Relaxed structures from a DFT study of the Ga vacancy at the As core of the 30° Shockley partial in GaAs (F-43m)

They can include metastable forms and reference structures, such as a clean host or a free molecule. Learned potentials proposed many of the starting structures, and made any amorphous part.

The defect in the dipole's cell (As288Ga287, net moment 0.8 μB), relaxed in r2SCAN:
575
Lattice="21.4436 -19.6645 0.9696 20.3312 19.6645 -0.8532 0 0 16.0337" pbc="T T T"
As 12.494 9.413 -0.356
Ga 28.721 10.216 -0.292
As 17.184 6.131 -0.181
As 24.145 6.117 -0.151
Ga 26.454 6.93 -0.206
As 19.487 9.393 -0.162
As 26.423 9.38 -0.211
Ga 14.829 10.218 -0.23
Ga 21.805 10.203 -0.157
As 14.862 12.681 -0.202
As 21.902 2.849 -0.07
Ga 17.237 3.677 -0.114
Ga 24.209 3.665 -0.096
Ga 19.506 6.937 -0.15
As 21.814 12.66 -0.12
Ga 17.195 13.49 -0.128
Ga 24.129 13.472 -0.148
As 24.165 15.928 -0.067
Ga 22.008 0.396 0.046
As 17.27 15.946 -0.039
Ga 19.605 16.776 -0.01
Ga 15.129 0.42 0.073
Ga 26.857 -2.857 0.24
As 12.847 -0.443 0.155
Ga 12.95 -2.906 0.269
As 29.297 -6.93 0.406
As 10.723 -3.882 0.437
As 31.647 -3.579 0.398
Ga 10.713 -6.295 0.455
Ga 31.626 -6.062 0.499
As 8.383 -7.016 0.586
Ga 6.157 -2.963 0.668
As 6.483 -0.533 0.825
Ga 34.007 -2.805 0.864
As 41.262 -0.427 1.125
Ga 4.151 0.434 1.126
Ga 38.967 0.416 1.173
As 34.177 -0.364 1.289
As 4.309 2.88 1.254
As 9.203 -0.6 1.448
Ga 6.699 3.6 1.432
As 6.67 6.097 1.408
Ga 34.497 3.746 1.509
As 34.532 6.189 1.537
Ga 8.988 6.939 1.575
Ga 11.33 10.263 1.622
As 11.355 2.864 1.716
As 32.197 2.992 1.676
As 13.672 6.133 1.728
Ga 29.908 6.992 1.671
As 29.889 9.431 1.689
Ga 13.7 3.67 1.806
As 27.62 6.13 1.79
Ga 16.003 6.942 1.808
As 15.998 9.402 1.788
As 22.955 9.381 1.844
Ga 18.324 10.212 1.84
Ga 25.265 10.19 1.803
As 25.258 12.637 1.839
As 18.414 2.857 1.912
As 25.377 2.854 1.911
Ga 20.73 3.666 1.922
Ga 27.677 3.675 1.851
As 20.67 6.119 1.863
Ga 22.984 6.929 1.854
As 18.346 12.67 1.878
Ga 20.668 13.487 1.896
As 23.207 -0.421 2.048
As 30.046 -0.405 1.955
Ga 11.512 0.443 2.032
Ga 25.511 0.401 2.01
As 20.732 15.943 1.983
Ga 23.054 16.777 1.976
As 16.235 -0.414 2.106
Ga 18.542 0.408 2.065
As 18.754 -16.786 2.219
Ga 21.073 -15.964 2.196
As 21.035 -3.686 2.188
Ga 16.383 -2.867 2.206
Ga 23.348 -2.872 2.193
As 21.124 -13.507 2.264
Ga 16.505 -12.67 2.316
Ga 23.449 -12.696 2.286
As 16.504 -10.219 2.333
As 23.459 -10.234 2.301
Ga 18.814 -9.407 2.294
Ga 25.784 -9.417 2.345
As 18.786 -6.953 2.271
As 25.77 -6.957 2.312
Ga 14.142 -6.149 2.339
Ga 21.099 -6.14 2.259
As 14.087 -3.694 2.287
As 28.052 -3.674 2.287
Ga 9.45 -2.949 2.318
Ga 30.374 -2.819 2.324
Ga 28.095 -6.131 2.383
Ga 32.177 0.651 2.38
As 30.454 -10.246 2.49
Ga 11.871 -9.436 2.458
As 11.849 -6.991 2.478
As 32.798 -6.923 2.539
Ga 7.223 -6.21 2.609
As 7.2 -3.777 2.694
Ga 35.141 -6.144 2.76
As 35.201 -3.685 2.847
Ga 37.56 -2.886 2.942
As 2.91 -0.432 3.033
Ga 0.615 0.421 3.044
As 37.81 -0.433 3.156
Ga 35.524 0.368 3.253
As 7.823 2.62 3.4
As 35.63 2.857 3.464
Ga 10.046 3.629 3.646
As 10.171 6.113 3.611
Ga 33.382 6.989 3.559
Ga 31.087 3.843 3.69
As 31.053 6.258 3.677
Ga 12.489 6.951 3.709
As 12.5 9.426 3.655
Ga 28.735 10.219 3.714
As 14.895 2.861 3.847
As 28.842 2.86 3.842
As 17.177 6.124 3.828
Ga 26.462 6.942 3.8
As 19.486 9.392 3.846
As 26.43 9.393 3.796
Ga 14.829 10.23 3.78
As 14.854 12.694 3.809
As 21.907 2.852 3.934
Ga 17.228 3.667 3.895
Ga 24.212 3.667 3.91
As 24.154 6.121 3.855
Ga 19.501 6.935 3.86
Ga 21.804 10.208 3.852
As 21.819 12.666 3.889
Ga 17.186 13.494 3.884
Ga 24.132 13.492 3.859
As 24.197 15.948 3.946
Ga 22.043 0.4 4.041
Ga 28.913 0.38 3.979
As 17.248 15.951 3.979
Ga 19.579 16.78 4
As 12.603 -0.421 4.128
As 19.743 -0.418 4.057
As 26.624 -0.421 4.057
Ga 14.966 0.413 4.05
As 22.22 -16.783 4.192
Ga 17.594 -15.965 4.238
Ga 24.563 -15.978 4.233
As 17.56 -3.688 4.206
As 24.528 -3.691 4.221
Ga 19.864 -2.87 4.18
As 17.65 -13.505 4.303
As 24.609 -13.512 4.289
Ga 19.963 -12.687 4.273
As 19.972 -10.228 4.295
Ga 15.348 -9.409 4.346
Ga 22.29 -9.414 4.298
As 15.319 -6.96 4.327
As 22.267 -6.957 4.273
Ga 17.624 -6.141 4.274
Ga 24.588 -6.146 4.3
Ga 12.884 -2.866 4.263
Ga 26.847 -2.865 4.256
Ga 26.944 -12.693 4.35
As 13.048 -10.239 4.428
As 26.959 -10.224 4.362
As 29.301 -6.924 4.414
As 10.575 -3.621 4.424
As 31.664 -3.576 4.403
Ga 29.289 -9.399 4.468
Ga 10.646 -6.109 4.453
Ga 31.633 -6.06 4.505
As 8.376 -6.999 4.594
As 6.487 -0.313 4.65
Ga 6.143 -2.754 4.738
Ga 34.048 -2.841 4.858
Ga 32.261 0.647 4.864
Ga 4.192 0.389 5.024
As 41.19 -0.42 5.134
Ga 38.898 0.416 5.208
As 4.294 2.873 5.25
Ga 6.665 3.704 5.244
As 34.389 -0.427 5.283
As 6.653 6.165 5.402
Ga 34.519 3.75 5.486
As 34.541 6.191 5.541
As 32.234 2.973 5.639
Ga 8.987 6.955 5.571
Ga 11.331 10.27 5.632
As 11.364 2.81 5.707
As 13.672 6.123 5.74
Ga 29.905 6.998 5.708
As 29.89 9.436 5.707
Ga 13.692 3.657 5.823
Ga 27.669 3.679 5.83
As 27.617 6.134 5.798
Ga 16 6.939 5.818
As 15.996 9.4 5.794
Ga 18.322 10.209 5.847
Ga 25.268 10.195 5.812
As 25.257 12.645 5.848
As 30.243 -0.349 5.949
As 18.421 2.857 5.914
As 25.371 2.854 5.92
Ga 20.735 3.667 5.927
As 20.674 6.121 5.869
Ga 22.987 6.931 5.858
As 22.958 9.384 5.85
As 18.344 12.666 5.882
Ga 20.664 13.488 5.899
As 16.249 -0.416 6.027
Ga 18.553 0.406 6.024
Ga 25.475 0.4 6.047
As 20.721 15.943 5.984
Ga 23.034 16.787 5.955
As 23.182 -0.423 6.072
As 18.734 -16.785 6.23
Ga 21.053 -15.958 6.201
As 14.086 -3.698 6.246
As 21.031 -3.687 6.2
Ga 16.381 -2.867 6.19
Ga 23.344 -2.874 6.204
Ga 11.57 0.401 6.242
As 21.117 -13.501 6.272
Ga 16.512 -12.667 6.32
Ga 23.441 -12.683 6.285
As 16.507 -10.217 6.342
As 23.458 -10.223 6.307
Ga 18.816 -9.406 6.303
As 18.785 -6.952 6.282
As 25.778 -6.945 6.32
Ga 14.146 -6.153 6.326
Ga 21.098 -6.141 6.27
As 28.076 -3.653 6.292
Ga 30.405 -2.781 6.324
Ga 11.872 -9.435 6.426
Ga 25.785 -9.407 6.353
As 11.849 -6.99 6.402
Ga 28.106 -6.116 6.391
As 30.454 -10.235 6.503
As 32.795 -6.919 6.552
Ga 7.22 -6.193 6.613
Ga 9.505 -2.981 6.581
As 7.209 -3.751 6.683
Ga 35.135 -6.14 6.781
As 35.185 -3.681 6.884
Ga 7.269 0.419 6.86
Ga 37.537 -2.873 6.963
As 2.868 -0.414 6.951
Ga 0.594 0.426 7.016
As 9.468 -0.594 7.226
As 37.726 -0.413 7.209
Ga 35.429 0.445 7.341
As 7.746 2.841 7.313
As 35.61 2.903 7.485
Ga 10.123 3.597 7.634
As 10.15 6.086 7.612
Ga 33.377 6.99 7.562
Ga 31.092 3.72 7.677
As 31.075 6.173 7.674
Ga 12.478 6.938 7.713
As 12.493 9.414 7.662
Ga 28.721 10.223 7.718
As 14.937 2.858 7.849
As 28.815 2.882 7.841
As 17.19 6.135 7.835
Ga 26.455 6.931 7.81
As 26.425 9.383 7.804
Ga 14.827 10.219 7.787
As 14.858 12.681 7.816
Ga 28.997 0.437 7.916
As 21.903 2.849 7.944
Ga 17.248 3.683 7.9
Ga 24.21 3.666 7.919
As 24.147 6.119 7.864
Ga 19.51 6.941 7.867
As 19.487 9.395 7.855
Ga 21.803 10.206 7.859
As 21.807 12.661 7.896
Ga 17.189 13.49 7.888
Ga 24.116 13.48 7.865
As 24.142 15.933 7.942
As 26.693 -0.408 8.036
As 17.256 15.947 7.978
Ga 19.586 16.781 8.004
As 12.943 -0.45 8.116
As 19.701 -0.416 8.067
Ga 15.188 0.417 8.052
Ga 22.007 0.396 8.056
As 22.208 -16.779 8.191
Ga 24.545 -15.955 8.195
As 17.545 -3.683 8.208
As 24.535 -3.682 8.228
Ga 19.851 -2.867 8.186
Ga 17.591 -15.957 8.253
As 17.647 -13.499 8.315
As 24.597 -13.496 8.292
Ga 19.961 -12.682 8.283
As 19.973 -10.225 8.305
Ga 22.291 -9.41 8.308
As 15.307 -6.958 8.331
As 22.27 -6.953 8.282
Ga 17.613 -6.138 8.28
Ga 24.592 -6.139 8.308
Ga 12.971 -2.91 8.275
Ga 26.857 -2.857 8.257
Ga 26.929 -12.681 8.359
As 13.03 -10.225 8.428
As 26.955 -10.216 8.376
Ga 15.339 -9.411 8.353
As 29.297 -6.922 8.426
As 10.745 -3.893 8.44
As 31.65 -3.575 8.418
Ga 29.287 -9.396 8.479
Ga 10.724 -6.301 8.459
Ga 31.628 -6.058 8.518
As 8.387 -7.006 8.588
Ga 6.103 -2.89 8.715
Ga 34.012 -2.802 8.884
As 6.141 -0.419 8.856
Ga 3.908 0.438 9.014
As 41.226 -0.421 9.136
Ga 38.944 0.415 9.194
As 4.227 2.885 9.246
As 34.191 -0.363 9.313
Ga 6.592 3.686 9.298
As 6.639 6.148 9.408
Ga 34.499 3.747 9.527
As 34.532 6.19 9.553
Ga 8.983 6.935 9.58
Ga 11.329 10.262 9.64
As 11.42 2.817 9.697
As 32.199 2.99 9.694
As 13.684 6.135 9.741
Ga 29.909 6.985 9.682
As 29.893 9.423 9.695
As 9.575 -0.622 9.75
Ga 13.733 3.677 9.815
As 27.62 6.128 9.805
Ga 16.01 6.948 9.824
As 15.999 9.405 9.804
Ga 25.27 10.196 9.817
As 25.264 12.646 9.846
As 18.424 2.858 9.927
As 25.375 2.853 9.928
Ga 20.736 3.669 9.938
Ga 27.676 3.672 9.867
As 20.675 6.122 9.879
Ga 22.987 6.933 9.87
As 22.959 9.386 9.859
Ga 18.324 10.214 9.856
As 18.342 12.671 9.894
Ga 20.662 13.486 9.911
As 30.051 -0.404 9.973
Ga 25.505 0.4 10.028
As 20.715 15.942 9.998
Ga 23.03 16.772 9.975
As 16.267 -0.415 10.109
As 23.199 -0.421 10.065
Ga 11.754 0.401 10.055
Ga 18.562 0.408 10.077
As 18.74 -16.785 10.235
Ga 21.053 -15.955 10.204
As 21.03 -3.684 10.204
Ga 16.401 -2.868 10.217
Ga 23.345 -2.872 10.21
As 21.114 -13.5 10.282
Ga 16.506 -12.669 10.334
Ga 23.435 -12.682 10.296
As 16.503 -10.217 10.35
As 23.454 -10.224 10.319
Ga 18.814 -9.406 10.312
As 18.783 -6.951 10.288
As 25.768 -6.949 10.332
Ga 14.156 -6.161 10.349
Ga 21.097 -6.139 10.277
As 14.112 -3.708 10.29
As 28.052 -3.671 10.305
Ga 30.375 -2.817 10.343
Ga 25.778 -9.407 10.366
Ga 28.094 -6.127 10.403
Ga 9.551 -3.014 10.374
Ga 32.185 0.65 10.4
As 30.451 -10.249 10.509
Ga 11.88 -9.455 10.465
As 11.867 -7.017 10.473
As 32.798 -6.925 10.558
Ga 7.235 -6.208 10.611
As 7.251 -3.766 10.658
Ga 7.5 0.424 10.72
Ga 35.141 -6.144 10.779
As 35.203 -3.685 10.869
Ga 37.561 -2.884 10.965
As 2.827 -0.429 11.02
Ga 0.556 0.423 11.071
As 37.824 -0.433 11.195
Ga 35.535 0.369 11.287
As 7.8 2.828 11.297
As 35.63 2.859 11.486
Ga 10.171 3.589 11.629
As 10.163 6.078 11.617
Ga 33.382 6.988 11.578
Ga 31.088 3.842 11.707
As 31.052 6.258 11.694
Ga 12.489 6.936 11.719
As 12.496 9.413 11.671
Ga 28.738 10.202 11.72
As 17.184 6.128 11.844
Ga 26.461 6.938 11.815
As 26.43 9.388 11.81
Ga 14.827 10.225 11.797
As 14.854 12.69 11.828
As 14.919 2.857 11.861
As 28.841 2.86 11.86
Ga 17.242 3.672 11.911
Ga 24.21 3.665 11.928
As 24.153 6.119 11.871
Ga 19.505 6.937 11.876
As 19.488 9.393 11.862
Ga 21.805 10.206 11.867
As 21.819 12.664 11.901
Ga 17.188 13.493 11.904
Ga 24.134 13.477 11.87
As 24.188 15.936 11.941
Ga 28.912 0.38 11.996
As 21.905 2.851 11.953
As 17.255 15.951 12.002
Ga 19.588 16.78 12.023
As 19.737 -0.417 12.086
As 26.622 -0.42 12.074
Ga 15.054 0.411 12.083
Ga 22.037 0.399 12.064
As 22.196 -16.781 12.204
Ga 24.527 -15.952 12.221
As 17.562 -3.686 12.228
As 24.525 -3.69 12.24
Ga 19.865 -2.869 12.201
As 12.745 -0.444 12.159
Ga 17.594 -15.964 12.26
As 17.649 -13.504 12.325
As 24.592 -13.497 12.305
Ga 19.962 -12.687 12.297
As 19.969 -10.228 12.317
Ga 22.288 -9.415 12.321
As 15.32 -6.96 12.349
As 22.264 -6.957 12.294
Ga 17.624 -6.14 12.294
Ga 24.585 -6.145 12.322
Ga 12.944 -2.893 12.283
Ga 26.844 -2.864 12.274
Ga 26.926 -12.685 12.371
As 13.048 -10.241 12.448
As 26.955 -10.221 12.383
Ga 15.348 -9.41 12.366
As 29.3 -6.926 12.432
As 10.656 -3.714 12.435
As 31.665 -3.577 12.422
Ga 29.288 -9.401 12.486
Ga 10.682 -6.179 12.463
Ga 31.632 -6.06 12.523
As 8.391 -7.021 12.589
Ga 6.173 -2.914 12.707
As 6.389 -0.447 12.751
Ga 34.048 -2.842 12.878
Ga 32.263 0.647 12.885
Ga 4.097 0.418 12.966
As 41.227 -0.424 13.201
As 4.267 2.872 13.238
As 34.39 -0.428 13.307
Ga 38.92 0.414 13.258
Ga 6.619 3.672 13.314
As 6.655 6.137 13.404
Ga 34.518 3.752 13.507
As 34.539 6.193 13.563
Ga 8.991 6.935 13.585
Ga 11.329 10.262 13.647
As 11.383 2.793 13.729
As 32.234 2.974 13.658
Ga 29.904 6.998 13.725
As 29.888 9.434 13.724
Ga 13.71 3.657 13.829
Ga 27.668 3.679 13.847
As 13.673 6.121 13.754
As 27.615 6.134 13.815
Ga 16.003 6.94 13.832
As 15.999 9.4 13.81
Ga 25.265 10.184 13.827
As 18.419 2.856 13.937
As 25.37 2.853 13.938
Ga 20.734 3.665 13.947
As 20.672 6.118 13.887
Ga 22.986 6.927 13.875
As 22.955 9.378 13.866
Ga 18.326 10.211 13.864
As 25.256 12.631 13.861
As 18.354 12.67 13.9
Ga 20.677 13.491 13.917
As 30.242 -0.349 13.966
As 20.749 15.951 14.002
Ga 23.078 16.781 13.976
As 16.248 -0.416 14.092
As 23.18 -0.423 14.093
Ga 18.552 0.406 14.068
Ga 25.473 0.4 14.065
Ga 21.06 -15.964 14.227
As 21.03 -3.687 14.221
Ga 16.391 -2.868 14.221
Ga 23.342 -2.874 14.224
Ga 11.638 0.379 14.204
As 18.74 -16.786 14.253
As 21.118 -13.506 14.297
Ga 16.51 -12.666 14.341
Ga 23.442 -12.69 14.317
As 23.459 -10.229 14.331
Ga 18.814 -9.405 14.324
As 18.783 -6.951 14.304
As 25.778 -6.952 14.341
Ga 21.096 -6.141 14.291
As 14.1 -3.702 14.289
As 28.074 -3.655 14.309
Ga 30.402 -2.782 14.34
As 16.504 -10.216 14.365
Ga 25.786 -9.415 14.38
As 11.856 -7.004 14.44
Ga 14.15 -6.157 14.354
Ga 28.105 -6.118 14.407
As 30.453 -10.251 14.514
Ga 11.874 -9.446 14.453
Ga 9.538 -3.079 14.528
As 32.794 -6.926 14.568
Ga 7.234 -6.258 14.617
As 7.242 -3.83 14.674
Ga 35.135 -6.144 14.798
Ga 7.392 0.429 14.813
As 35.187 -3.684 14.902
Ga 37.541 -2.876 14.984
As 9.532 -0.678 14.997
As 3.048 -0.429 15.034
Ga 0.699 0.41 15.082
As 37.729 -0.417 15.238
As 7.761 2.831 15.341
Ga 35.43 0.445 15.363
As 35.613 2.903 15.504
Ga 10.136 3.602 15.65
As 10.15 6.088 15.628
Ga 33.374 6.993 15.585
Ga 31.089 3.725 15.695
As 31.071 6.177 15.694
Ga 12.479 6.937 15.728
Ga 28.996 0.438 15.931
As 14.915 2.859 15.876
As 28.814 2.883 15.858
As 19.702 -0.417 16.099
As 26.693 -0.409 16.051
As 22.238 -16.79 16.214
Ga 24.575 -15.982 16.244
As 17.545 -3.683 16.239
As 24.537 -3.684 16.245
Ga 19.852 -2.869 16.211
Ga 17.595 -15.959 16.275
As 17.648 -13.501 16.334
As 24.615 -13.519 16.317
Ga 19.962 -12.686 16.306
As 19.974 -10.228 16.324
Ga 22.292 -9.414 16.329
As 22.272 -6.956 16.3
Ga 17.612 -6.138 16.304
Ga 24.592 -6.141 16.325
Ga 26.953 -12.722 16.396
As 26.963 -10.245 16.395
Ga 15.336 -9.409 16.376
As 15.304 -6.956 16.361
As 13.027 -10.221 16.459
Ga 29.288 -9.406 16.493
